Relaxed structures from a DFT study of an O vacancy near the interface of amorphous HfO2 on amorphous InGaZnO4

They can include metastable forms and reference structures, such as a clean host or a free molecule. Learned potentials proposed many of the starting structures, and made any amorphous part.

A periodic cell (Ga20Hf40In20O159Zn20, charge +2), relaxed in r2SCAN:
259
Lattice="11 0 0 0 11 0 0 0 26.3517" pbc="T T T"
O 7.889 1.071 0.076
O 6.035 8.428 0.115
In 1.695 9.35 0.24
O 4.381 5.707 0.418
O 5.187 0.113 0.489
O 3.416 8.302 0.646
Ga 0.853 4.339 0.709
In 9.576 2.122 0.897
O 10.38 5.608 0.86
Zn 5.206 2.046 0.98
O 0.183 7.969 1.154
O 7.634 9.789 1.548
O 7.172 5.436 1.619
Zn 6.932 7.481 1.57
In 4.843 9.578 1.821
In 1.888 1.056 1.903
In 9.682 9.511 1.891
O 0.732 10.299 1.902
O 0.712 2.822 1.971
O 1.817 5.359 2.009
Zn 7.239 0.606 2.075
In 3.588 6.63 2.102
O 3.642 2.199 2.223
Ga 8.987 5.506 2.169
O 8.724 7.429 2.331
O 6.544 2.429 2.401
Ga 0.634 6.78 2.514
O 9.21 3.677 2.592
O 9.204 0.918 2.717
Zn 6.132 4.251 2.757
O 5.292 7.73 2.778
O 3.214 10.481 2.846
Zn 2.962 3.84 2.905
O 2.001 7.819 3.154
O 5.846 10.851 3.439
O 4.539 4.951 3.518
O 10.428 5.918 3.644
Ga 1.671 9.623 3.579
Zn 4.256 0.988 3.71
Zn 8.135 2.47 3.774
In 0.063 3.827 3.771
O 10.231 9.245 3.983
O 1.202 0.581 4.141
O 7.557 5.861 4.545
In 8.983 7.536 4.512
In 10.161 0.337 4.61
O 1.957 3.938 4.584
In 5.65 6.953 4.685
Ga 6.784 10.25 4.878
O 7.115 8.491 5.027
O 10.152 2.616 5.187
O 6.9 3.077 5.154
O 3.571 6.69 5.161
O 8.174 0.46 5.309
O 3.73 1.772 5.425
O 2.046 9.393 5.464
In 3.572 4.646 5.644
Ga 7.227 4.691 5.927
Zn 5.479 2.058 6.02
In 1.999 0.601 6.104
Ga 2.93 7.971 6.246
O 5.948 0.004 6.386
O 5.553 5.377 6.404
O 9.812 7.484 6.461
Zn 0.286 8.763 6.559
O 10.943 10.693 6.57
O 4.665 8.414 6.846
Ga 10.561 3.067 6.92
Ga 7.754 0.913 7.078
O 8.286 4.848 7.441
O 0.005 4.764 7.46
O 1.656 7.497 7.49
Ga 4.84 10.085 7.522
O 0.954 1.937 7.595
Ga 9.675 6.097 7.615
O 6.463 2.166 7.737
O 3.079 4.31 7.704
Zn 5.558 6.878 7.69
O 3.142 10.805 7.749
O 9.156 2.151 7.78
Zn 1.631 5.666 8.141
O 8.431 10.637 8.231
In 10.402 0.442 8.486
O 7.178 7.211 8.675
Zn 2.175 2.732 8.798
In 7.737 3.387 8.964
Zn 5.419 1.335 9.226
O 4.468 6.331 9.211
O 0.702 9.868 9.222
O 5.682 10.385 9.154
Ga 4.262 4.496 9.28
O 10.237 6.715 9.34
In 7.585 9.112 9.271
Ga 2.511 10.067 9.342
O 4.009 2.639 9.55
O 3.609 8.678 9.846
O 6.108 4.454 10.011
O 2.289 5.3 10.089
Ga 10.938 8.394 10.101
O 10.025 1.085 10.441
O 6.839 1.833 10.456
Ga 3.072 7.013 10.509
O 3.469 0.106 10.566
O 8.885 3.942 10.623
In 6.3 6.568 10.57
O 9.291 9.066 10.612
O 1.494 2.528 10.77
Ga 9.592 5.668 10.755
Ga 4.816 9.686 10.913
O 6.449 8.708 11.037
O 1.389 7.844 11.09
In 8.263 0.625 11.35
In 3.421 1.915 11.538
Zn 0.569 0.781 11.581
Ga 1.649 4.274 11.601
O 8.181 6.447 11.619
Zn 6.712 3.374 11.74
O 10.954 5.084 11.85
O 4.468 6.767 11.828
O 3.535 3.958 12.025
In 9.726 3.239 12.516
O 0.382 10.043 12.488
In 8.658 8.438 12.561
O 4.623 9.856 12.746
O 7.887 2.155 12.893
Ga 4.413 5.29 12.896
Ga 1.106 8.37 12.948
O 8.064 10.484 13.018
O 6.154 4.596 13.12
O 10.804 1.641 13.217
O 2.743 1.103 13.292
O 10.462 7.507 13.327
O 2.043 6.713 13.442
O 1.275 3.927 13.521
Zn 5.715 8.56 13.535
Zn 7.737 5.826 13.728
O 7.29 7.676 13.864
Zn 10.372 10.755 13.942
O 9.397 4.656 13.989
Hf 0.275 5.728 14.117
Zn 3.358 10.376 14.124
Hf 1.506 2.157 14.488
O 1.946 8.934 14.64
Hf 7.464 0.97 14.651
O 4.253 5.539 14.719
O 5.694 2.277 15.058
Hf 3.03 7.181 15.249
O 4.738 8.296 15.244
Hf 5.665 4.253 15.405
O 9.054 10.915 15.354
O 0.735 0.36 15.473
O 7.346 5.213 15.648
O 8.486 2.387 15.697
O 6.14 10.842 15.723
O 2.943 2.689 15.833
O 1.667 5.691 15.801
O 0.155 2.852 15.898
O 10.228 6.047 15.879
O 3.387 10.787 16.032
Hf 9.203 4.311 16.193
Hf 4.562 1.302 16.531
Hf 10.064 1.21 16.561
Hf 1.338 9.78 16.708
Hf 5.856 9.056 16.78
O 7.526 8.057 16.92
O 2.413 7.909 17.087
O 10.826 8.298 17.094
O 5.393 4.29 17.329
Hf 0.615 6.45 17.428
Hf 1.8 3.404 17.477
O 10.899 4.373 17.637
O 10.536 10.647 17.784
O 8.313 4.657 17.942
O 5.077 7.42 17.855
O 5.887 1.491 18.035
Hf 6.763 6.138 18.147
Hf 9.061 8.777 18.121
O 9.352 2.007 18.272
O 3.496 2.304 18.251
O 2.283 10.304 18.328
O 2.129 5.193 18.534
O 5.128 9.937 18.517
O 7.985 10.426 18.524
O 1.049 2.017 18.624
Hf 3.558 8.526 19.004
Hf 5.241 3.237 19.156
O 8.128 7.221 19.196
Hf 9.847 3.794 19.292
O 10.597 6.175 19.294
Hf 9.694 0.432 19.623
Hf 6.336 0.272 19.743
Hf 2.577 0.875 19.676
O 5.847 5.324 19.685
O 1.675 7.807 19.659
O 10.003 9.011 19.94
O 6.864 2.528 20.169
O 4.579 1.295 20.363
Hf 1.39 5.801 20.36
O 8.642 4.794 20.513
O 0.542 0.201 20.595
O 4.28 7.62 20.634
O 3.01 9.952 20.598
O 9.72 2.215 20.731
O 0.435 4.063 20.704
O 4.177 3.85 20.777
O 8.131 0.179 20.903
Hf 9.266 6.696 20.9
Hf 0.808 9.155 21.026
O 2.284 2.025 21.375
O 5.999 9.946 21.438
Hf 4.682 5.742 21.572
Hf 7.554 3.57 21.74
O 0.167 7.05 21.73
Hf 0.392 2.257 21.865
O 7.929 7.846 21.855
O 2.558 5.959 21.969
Hf 4.191 9.254 22.241
Hf 4.139 2.356 22.314
O 6.517 5.229 22.27
Hf 7.907 9.795 22.384
O 2.087 8.711 22.591
O 10.085 9.572 22.558
O 4.041 0.253 22.836
O 8.957 5.632 22.841
O 6.18 2.445 22.883
O 5.085 7.412 23.073
O 8.757 2.881 23.221
O 4.153 4.305 23.195
O 0.61 0.829 23.447
Hf 1.539 6.981 23.434
O 0.435 3.416 23.513
Hf 7.26 6.742 23.548
O 8.521 0.133 24.015
O 7.251 8.783 24.112
O 3.266 2.143 24.301
Hf 9.707 4.422 24.318
Hf 10.406 10.424 24.362
O 3.973 9.291 24.491
O 6.127 0.322 24.584
Hf 7.347 1.988 24.553
O 0.102 6.034 24.577
O 2.954 6.357 24.695
Hf 4.133 0.26 24.866
O 5.891 5.873 24.862
O 0.616 8.642 24.887
Hf 1.208 2.073 24.993
Hf 3.984 4.354 25.159
O 8.495 6.385 25.241
Hf 4.582 7.444 25.272
O 8.229 3.625 25.548
O 5.555 3.095 25.737
Hf 10.163 7.281 25.849
Hf 7.281 10.031 25.793
O 10.82 0.791 25.93
O 10.731 3.334 25.91
O 9.303 9.259 25.909
O 2.25 3.701 26.018
O 2.393 0.399 26.133
Zn 6.834 4.813 26.178

A periodic cell (Ga20Hf40In20O159Zn20), relaxed in r2SCAN:
259
Lattice="11 0 0 0 11 0 0 0 26.3517" pbc="T T T"
O 7.881 1.073 0.065
O 6.048 8.415 0.099
In 1.706 9.338 0.25
O 4.374 5.721 0.421
O 5.183 0.102 0.48
Ga 0.846 4.349 0.717
O 3.43 8.29 0.66
In 9.545 2.15 0.914
O 10.361 5.609 0.89
Zn 5.214 2.041 0.992
O 0.195 7.976 1.135
O 7.622 9.8 1.537
Zn 6.971 7.495 1.565
O 7.172 5.429 1.683
In 4.843 9.582 1.827
In 1.869 1.06 1.92
In 9.683 9.551 1.879
O 0.725 10.313 1.873
O 0.721 2.851 1.989
O 1.837 5.385 1.972
Zn 7.239 0.601 2.092
O 3.644 2.177 2.21
Ga 8.983 5.523 2.25
In 3.627 6.632 2.169
O 8.762 7.466 2.325
O 6.589 2.425 2.363
Ga 0.649 6.784 2.487
O 9.219 0.896 2.701
O 9.212 3.678 2.664
O 5.359 7.755 2.763
O 3.195 10.466 2.825
Zn 2.946 3.813 2.879
Zn 6.179 4.218 2.902
O 1.985 7.845 3.141
O 4.504 4.941 3.464
O 5.837 10.857 3.464
Ga 1.63 9.638 3.605
Zn 4.217 0.95 3.723
O 10.459 5.944 3.652
Zn 8.127 2.442 3.839
In 0.082 3.844 3.821
O 10.301 9.303 3.949
O 1.208 0.628 4.127
O 7.682 5.959 4.519
In 9.108 7.609 4.538
In 10.169 0.382 4.632
O 1.992 4.026 4.563
In 5.804 7.143 4.711
Ga 6.789 10.364 4.934
O 6.762 3.261 5.022
O 3.704 6.908 5
O 7.256 8.632 5.033
O 10.207 2.626 5.244
O 8.14 0.647 5.295
O 3.739 1.71 5.417
In 3.626 4.875 5.528
O 2.086 9.478 5.462
Ga 7.274 4.791 5.896
In 1.996 0.655 6.138
Zn 5.415 2.183 6.071
Ga 3.016 8.071 6.203
O 5.654 5.605 6.301
O 5.976 0.051 6.478
O 9.872 7.542 6.502
O 10.926 10.734 6.538
Zn 0.374 8.807 6.789
O 4.73 8.508 6.897
Ga 10.623 3.05 7.003
Ga 7.72 0.98 7.136
O 0.047 4.786 7.404
O 8.34 4.847 7.393
O 1.772 7.463 7.398
O 3.266 4.591 7.525
Ga 9.719 6.101 7.595
Ga 4.825 10.179 7.627
O 0.982 1.921 7.706
O 6.454 2.29 7.701
Zn 5.565 6.934 7.73
O 9.169 2.144 7.806
O 3.092 10.774 7.767
Zn 1.694 5.627 8.068
O 8.395 10.61 8.19
In 10.388 0.41 8.483
O 7.253 7.159 8.651
O 0.601 9.591 8.909
In 7.785 3.457 8.994
Ga 4.157 4.535 9.213
Zn 5.423 1.592 9.345
O 4.538 6.418 9.287
O 10.275 6.712 9.312
In 7.695 9.039 9.252
Ga 2.35 10.087 9.34
O 5.552 10.586 9.306
Zn 1.974 2.235 9.379
O 3.861 2.713 9.461
O 3.572 8.839 9.929
O 6.066 4.399 9.987
O 2.37 5.37 10.05
Ga 10.935 8.341 10.107
O 7.12 1.844 10.288
O 2.363 0.518 10.455
O 10.164 0.858 10.474
O 9.138 3.965 10.485
Ga 3.12 7.082 10.518
In 6.351 6.459 10.559
O 9.3 8.999 10.655
Ga 9.684 5.689 10.755
O 0.962 2.824 10.948
Ga 4.954 9.655 10.886
O 6.497 8.633 10.956
O 1.412 7.878 11.102
In 8.367 0.586 11.354
Ga 1.68 4.365 11.598
O 8.216 6.394 11.598
Zn 0.801 0.695 11.651
Zn 6.472 3.03 11.837
In 4.003 1.751 11.859
O 0.051 5.314 11.91
O 4.504 6.805 11.9
O 3.434 3.94 12.104
In 9.954 3.182 12.313
O 0.33 9.954 12.538
In 8.61 8.399 12.609
O 4.524 9.788 12.656
O 7.966 2.117 12.86
Ga 4.396 5.248 12.876
Ga 1.062 8.324 12.978
O 7.975 10.434 12.995
O 6.12 4.509 13.103
O 2.645 1.006 13.297
O 10.786 1.543 13.258
O 10.401 7.511 13.414
Zn 5.534 8.322 13.393
O 2.023 6.706 13.474
O 1.181 3.914 13.586
Zn 7.757 5.691 13.607
O 7.172 7.535 13.774
O 9.421 4.545 13.92
Zn 10.368 10.694 13.965
Hf 0.225 5.701 14.107
Zn 3.303 10.319 14.13
Hf 1.454 2.138 14.447
Hf 7.463 0.934 14.592
O 4.249 5.52 14.718
O 1.912 8.894 14.702
O 5.677 2.248 15.039
O 4.692 8.275 15.19
Hf 3 7.126 15.268
O 9.023 10.858 15.343
Hf 5.665 4.226 15.365
O 0.715 0.307 15.527
O 7.358 5.155 15.592
O 8.461 2.324 15.702
O 6.136 10.833 15.72
O 2.915 2.625 15.831
O 1.645 5.644 15.826
O 0.138 2.78 15.94
O 10.185 5.998 15.881
Hf 9.179 4.251 16.149
O 3.423 10.716 16.052
Hf 4.548 1.275 16.51
Hf 10.03 1.152 16.555
Hf 5.805 9.045 16.719
Hf 1.314 9.727 16.713
O 7.494 8.081 16.897
O 2.393 7.864 17.119
O 10.794 8.259 17.102
O 5.406 4.275 17.312
Hf 0.575 6.4 17.417
Hf 1.769 3.356 17.461
O 10.876 4.339 17.634
O 5.049 7.392 17.822
O 10.485 10.601 17.818
O 8.295 4.632 17.918
O 5.86 1.468 18.036
Hf 6.728 6.109 18.125
Hf 9.03 8.766 18.115
O 9.342 1.99 18.277
O 3.478 2.286 18.253
O 2.263 10.277 18.334
O 2.101 5.15 18.54
O 5.122 9.9 18.51
O 7.973 10.422 18.557
O 1.037 1.986 18.651
Hf 3.541 8.503 18.994
Hf 5.22 3.22 19.139
O 8.098 7.195 19.168
Hf 9.812 3.797 19.281
O 10.578 6.133 19.299
Hf 9.659 0.44 19.627
Hf 6.307 0.246 19.736
Hf 2.558 0.855 19.672
O 5.822 5.312 19.674
O 1.661 7.785 19.678
O 9.968 8.908 19.963
O 6.844 2.522 20.159
O 4.559 1.276 20.365
Hf 1.374 5.775 20.355
O 8.614 4.8 20.511
O 0.499 0.171 20.599
O 4.267 7.598 20.63
O 2.994 9.932 20.602
O 9.68 2.222 20.746
O 0.412 4.044 20.711
O 4.164 3.833 20.776
O 8.103 0.177 20.919
Hf 9.249 6.711 20.882
Hf 0.782 9.127 21.026
O 2.261 2.001 21.379
O 5.977 9.926 21.437
Hf 4.666 5.726 21.572
Hf 7.544 3.553 21.731
O 0.15 7.026 21.739
O 7.897 7.834 21.849
Hf 0.369 2.253 21.864
O 2.542 5.94 21.969
Hf 4.174 9.236 22.241
Hf 4.122 2.341 22.311
O 6.503 5.212 22.266
Hf 7.893 9.784 22.388
O 2.068 8.693 22.593
O 10.062 9.555 22.566
O 4.024 0.235 22.836
O 8.944 5.632 22.846
O 6.16 2.434 22.874
O 5.074 7.394 23.074
O 8.724 2.885 23.244
O 4.139 4.293 23.2
O 0.592 0.823 23.448
Hf 1.522 6.965 23.436
O 0.404 3.407 23.516
Hf 7.244 6.729 23.548
O 8.503 0.121 24.016
O 7.241 8.772 24.109
O 3.248 2.128 24.293
Hf 9.679 4.429 24.335
Hf 10.391 10.419 24.369
O 3.957 9.277 24.497
O 6.109 0.323 24.577
Hf 7.315 2 24.569
O 0.089 6.026 24.597
O 2.945 6.346 24.69
Hf 4.114 0.25 24.865
O 5.886 5.853 24.871
O 0.605 8.638 24.89
Hf 1.187 2.069 24.998
Hf 3.977 4.355 25.165
O 8.483 6.375 25.246
Hf 4.575 7.43 25.295
O 8.206 3.634 25.575
O 5.544 3.083 25.733
Hf 7.266 10.036 25.787
O 10.791 0.803 25.925
O 10.716 3.342 25.924
Hf 10.149 7.279 25.866
O 9.29 9.257 25.909
O 2.237 3.698 26.01
O 2.376 0.395 26.121
Zn 6.816 4.827 26.239

A periodic cell (Ga20Hf40In20O159Zn20, charge +1, net moment 1 μB), relaxed in r2SCAN:
259
Lattice="11 0 0 0 11 0 0 0 26.3517" pbc="T T T"
O 7.857 1.071 0.068
O 6.017 8.43 0.114
In 1.685 9.358 0.247
O 4.353 5.72 0.397
O 5.158 0.115 0.474
O 3.402 8.3 0.643
Ga 0.842 4.349 0.726
O 10.356 5.61 0.848
In 9.523 2.16 0.895
Zn 5.193 2.047 0.993
O 0.183 7.966 1.151
O 7.606 9.801 1.546
O 7.153 5.447 1.642
Zn 6.917 7.496 1.589
In 4.828 9.585 1.823
In 1.86 1.075 1.915
In 9.662 9.519 1.888
O 0.709 10.311 1.882
O 0.695 2.842 1.977
O 1.806 5.368 2.028
Zn 7.229 0.602 2.121
In 3.594 6.622 2.12
O 3.627 2.214 2.232
Ga 8.975 5.524 2.179
O 8.715 7.444 2.333
O 6.563 2.432 2.366
Ga 0.638 6.803 2.533
O 9.201 3.694 2.594
O 9.191 0.925 2.708
Zn 6.153 4.231 2.821
O 5.283 7.747 2.786
O 3.191 10.499 2.81
Zn 2.982 3.848 2.973
O 2.002 7.843 3.162
O 4.545 4.984 3.496
O 5.816 10.849 3.464
O 10.423 5.937 3.647
Ga 1.659 9.647 3.587
Zn 4.221 0.982 3.722
Zn 8.157 2.478 3.804
In 0.065 3.848 3.783
O 10.214 9.251 3.957
O 1.181 0.598 4.121
In 8.99 7.555 4.543
In 10.139 0.328 4.606
O 1.957 3.957 4.633
O 7.571 5.864 4.561
In 5.657 6.939 4.692
Ga 6.727 10.244 4.923
O 7.102 8.492 5.034
O 6.836 3.111 5.098
O 10.099 2.629 5.16
O 3.582 6.69 5.155
O 8.129 0.464 5.303
O 3.72 1.748 5.441
O 2.121 9.461 5.443
In 3.553 4.664 5.746
Ga 7.215 4.686 5.939
Zn 5.463 2.063 6.042
In 1.99 0.59 6.106
Ga 2.932 7.998 6.202
O 5.547 5.386 6.418
O 9.783 7.502 6.513
O 10.909 10.701 6.532
O 5.913 10.973 6.463
Zn 0.263 8.782 6.784
Ga 10.556 3.057 6.895
O 4.637 8.396 6.934
Ga 7.752 0.89 7.082
O 0.031 4.756 7.418
O 8.313 4.793 7.424
O 1.672 7.471 7.419
O 0.945 1.924 7.541
Ga 9.68 6.059 7.603
Ga 4.763 10.081 7.602
O 6.505 2.186 7.717
O 9.179 2.112 7.778
Zn 5.473 6.823 7.767
O 3.064 10.781 7.826
O 3.127 4.341 7.858
Zn 1.637 5.691 8.167
O 8.405 10.615 8.243
In 10.401 0.422 8.483
Zn 2.133 2.811 8.725
O 7.174 7.141 8.655
O 0.52 9.559 8.906
In 7.812 3.358 8.98
Zn 5.546 1.379 9.241
In 7.667 9.019 9.239
Ga 2.291 9.973 9.322
O 5.574 10.445 9.267
O 4.505 6.267 9.387
O 10.208 6.639 9.361
O 4.012 2.472 9.53
Ga 4.314 4.398 9.555
O 3.594 8.76 9.843
O 6.196 4.38 10.059
O 2.054 5.666 10.105
Ga 10.882 8.278 10.104
O 10.047 0.956 10.478
O 6.96 1.811 10.473
O 1.449 2.855 10.588
O 8.995 3.873 10.617
In 6.379 6.503 10.586
Ga 3.098 7.115 10.586
O 2.226 0.132 10.708
O 9.27 8.994 10.66
Ga 9.609 5.608 10.8
Ga 4.938 9.564 10.86
O 6.519 8.629 10.993
O 1.389 8.075 11.158
In 8.27 0.514 11.408
In 3.176 1.873 11.382
Ga 1.677 4.452 11.483
Zn 0.524 0.357 11.565
O 3.671 4.151 11.578
O 8.21 6.385 11.666
Zn 6.794 3.285 11.802
O 10.959 5.082 11.932
O 4.513 6.902 11.935
In 9.884 3.126 12.449
O 4.619 9.859 12.617
In 8.796 8.498 12.704
O 10.939 9.824 12.673
Ga 4.443 5.288 12.815
O 8.046 2.118 12.93
Ga 1.032 8.328 13.023
O 0.09 1.586 13.127
O 6.147 4.543 13.109
O 7.978 10.478 13.145
O 3.069 1.198 13.308
O 1.564 3.946 13.404
O 10.464 7.346 13.414
Zn 5.689 8.444 13.386
O 2.034 6.704 13.456
Zn 7.792 5.796 13.645
O 7.31 7.657 13.83
O 9.465 4.549 13.98
Hf 0.314 5.614 14.121
Zn 3.465 10.365 14.106
Zn 10.514 10.878 14.142
Hf 1.709 2.207 14.406
O 4.224 5.51 14.639
O 1.959 8.963 14.619
Hf 7.608 0.972 14.725
O 5.855 2.294 15.1
O 4.727 8.289 15.138
Hf 3.031 7.157 15.219
Hf 5.638 4.256 15.38
O 9.203 0.011 15.502
O 0.905 0.409 15.526
O 7.329 5.221 15.567
O 8.68 2.429 15.758
O 3.14 2.754 15.795
O 0.388 2.936 15.785
O 1.712 5.614 15.836
O 6.25 10.869 15.774
O 10.261 6.048 15.867
O 3.566 10.744 16.015
Hf 9.142 4.379 16.161
Hf 4.653 1.315 16.509
Hf 10.293 1.36 16.693
Hf 5.789 9.084 16.712
Hf 1.306 9.749 16.712
O 7.475 8.117 16.913
O 2.376 7.893 17.051
O 10.8 8.296 17.091
O 5.414 4.344 17.324
Hf 1.855 3.457 17.372
Hf 0.598 6.437 17.413
O 10.858 4.315 17.618
O 5.014 7.431 17.802
O 10.535 10.645 17.817
O 8.262 4.713 17.93
O 5.89 1.519 18.06
Hf 9.031 8.818 18.101
Hf 6.711 6.175 18.153
O 1.04 1.902 18.294
O 9.335 2.01 18.341
O 3.483 2.361 18.263
O 2.311 10.282 18.287
O 2.099 5.21 18.524
O 5.134 9.932 18.512
O 7.976 10.453 18.582
Hf 3.543 8.531 18.986
Hf 5.229 3.273 19.155
O 8.098 7.259 19.179
Hf 9.793 3.836 19.291
O 10.569 6.16 19.27
Hf 2.552 0.883 19.619
O 1.652 7.819 19.643
Hf 9.632 0.441 19.654
O 5.8 5.378 19.691
Hf 6.301 0.272 19.756
O 9.973 8.983 19.944
O 6.841 2.576 20.182
O 4.55 1.299 20.348
Hf 1.361 5.808 20.346
O 0.522 0.229 20.544
O 8.599 4.84 20.509
O 0.431 4.043 20.641
O 4.251 7.644 20.629
O 2.978 9.978 20.577
O 9.682 2.247 20.773
O 4.161 3.866 20.775
O 8.08 0.216 20.948
Hf 9.238 6.743 20.878
Hf 0.786 9.173 21.005
O 2.254 2.042 21.309
O 5.967 9.947 21.442
Hf 4.652 5.762 21.58
O 0.142 7.056 21.711
Hf 7.544 3.591 21.761
Hf 0.373 2.271 21.866
O 7.903 7.86 21.86
O 2.526 5.971 21.956
Hf 4.157 9.266 22.236
Hf 4.111 2.365 22.298
O 6.487 5.241 22.272
Hf 7.874 9.81 22.406
O 10.06 9.599 22.543
O 2.055 8.726 22.572
O 4.005 0.265 22.825
O 8.928 5.627 22.838
O 6.144 2.461 22.877
O 5.055 7.422 23.068
O 4.119 4.318 23.188
O 8.708 2.9 23.271
O 0.592 0.841 23.434
Hf 1.51 6.996 23.428
O 0.4 3.434 23.502
Hf 7.243 6.744 23.549
O 8.494 0.128 24.025
O 7.224 8.782 24.12
O 3.234 2.155 24.279
Hf 9.67 4.444 24.35
Hf 10.383 10.437 24.365
O 3.942 9.302 24.483
O 6.097 0.326 24.568
Hf 7.294 2.011 24.579
O 0.077 6.052 24.568
O 2.929 6.371 24.677
Hf 4.102 0.272 24.86
O 5.876 5.878 24.861
O 0.597 8.655 24.884
Hf 1.178 2.086 24.993
Hf 3.958 4.362 25.154
O 8.486 6.377 25.235
Hf 4.561 7.453 25.276
O 8.204 3.632 25.603
O 5.528 3.088 25.724
Hf 7.254 10.046 25.799
O 10.779 0.812 25.911
O 10.717 3.348 25.911
Hf 10.149 7.291 25.857
O 9.281 9.261 25.911
O 2.227 3.713 26.01
O 2.361 0.421 26.118
Zn 6.798 4.832 26.209
